Relaxed structures: CsRbClI

Biaxial strain was applied to CsRbClI in the (001) plane. Positive strain is tensile. Indices refer to the conventional cell of the ordered crystal (P4mm). The atoms and the rest of the lattice relaxed, so that the only stress is the imposed one.

CsRbClI (P4mm), relaxed in optB88-vdW (CP2K):
{"group": "P4mm", "cell": {"a": 5.047, "c": 7.452}, "sites": [["Cl", "1a", 0, 0, 0.0125], ["Cs", "1b", 0.5, 0.5, 0.9933], ["I", "1b", 0.5, 0.5, 0.4954], ["Rb", "1a", 0, 0, 0.4656]]}

CsRbClI (P4mm), -1.2% biaxial strain in the (001) plane, relaxed in PBEsol (VASP):
{"group": "P4mm", "cell": {"a": 4.931, "c": 7.588}, "sites": [["Cl", "1a", 0, 0, 0.0252], ["Cs", "1b", 0.5, 0.5, 0.994], ["I", "1b", 0.5, 0.5, 0.4996], ["Rb", "1a", 0, 0, 0.448]]}

CsRbClI (P4mm), -1.2% biaxial strain in the (001) plane, relaxed in optB88-vdW (CP2K):
{"group": "P4mm", "cell": {"a": 4.987, "c": 7.493}, "sites": [["Cl", "1a", 0, 0, 0.0149], ["Cs", "1b", 0.5, 0.5, 0.9935], ["I", "1b", 0.5, 0.5, 0.4969], ["Rb", "1a", 0, 0, 0.4615]]}

CsRbClI (P4mm), -2.4% biaxial strain in the (001) plane, relaxed in PBEsol (VASP):
{"group": "P4mm", "cell": {"a": 4.871, "c": 7.688}, "sites": [["Cl", "1a", 0, 0, 0.0279], ["Cs", "1b", 0.5, 0.5, 0.9935], ["I", "1b", 0.5, 0.5, 0.5034], ["Rb", "1a", 0, 0, 0.4419]]}

CsRbClI (P4mm), -2.4% biaxial strain in the (001) plane, relaxed in optB88-vdW (CP2K):
{"group": "P4mm", "cell": {"a": 4.926, "c": 7.556}, "sites": [["Cl", "1a", 0, 0, 0.0185], ["Cs", "1b", 0.5, 0.5, 0.9938], ["I", "1b", 0.5, 0.5, 0.4996], ["Rb", "1a", 0, 0, 0.4549]]}

CsRbClI (P4mm), -3.6% biaxial strain in the (001) plane, relaxed in PBEsol (VASP):
{"group": "P4mm", "cell": {"a": 4.811, "c": 7.866}, "sites": [["Cl", "1a", 0, 0, 0.0324], ["Cs", "1b", 0.5, 0.5, 0.9912], ["I", "1b", 0.5, 0.5, 0.5102], ["Rb", "1a", 0, 0, 0.4331]]}

CsRbClI (P4mm), -3.6% biaxial strain in the (001) plane, relaxed in optB88-vdW (CP2K):
{"group": "P4mm", "cell": {"a": 4.865, "c": 7.647}, "sites": [["Cl", "1a", 0, 0, 0.0218], ["Cs", "1b", 0.5, 0.5, 0.9943], ["I", "1b", 0.5, 0.5, 0.504], ["Rb", "1a", 0, 0, 0.4467]]}

CsRbClI (P4mm), -3.6% biaxial strain in the (001) plane, other dimensions held, relaxed in PBEsol (VASP):
{"group": "P4mm", "cell": {"a": 4.811, "c": 7.518}, "sites": [["Cl", "1a", 0, 0, 0.0224], ["Cs", "1b", 0.5, 0.5, 0.9944], ["I", "1b", 0.5, 0.5, 0.5037], ["Rb", "1a", 0, 0, 0.4463]]}

CsRbClI (P4mm), -3.6% biaxial strain in the (001) plane, other dimensions held, relaxed in optB88-vdW (CP2K):
{"group": "P4mm", "cell": {"a": 4.865, "c": 7.452}, "sites": [["Cl", "1a", 0, 0, 0.014], ["Cs", "1b", 0.5, 0.5, 0.9947], ["I", "1b", 0.5, 0.5, 0.5006], ["Rb", "1a", 0, 0, 0.4576]]}
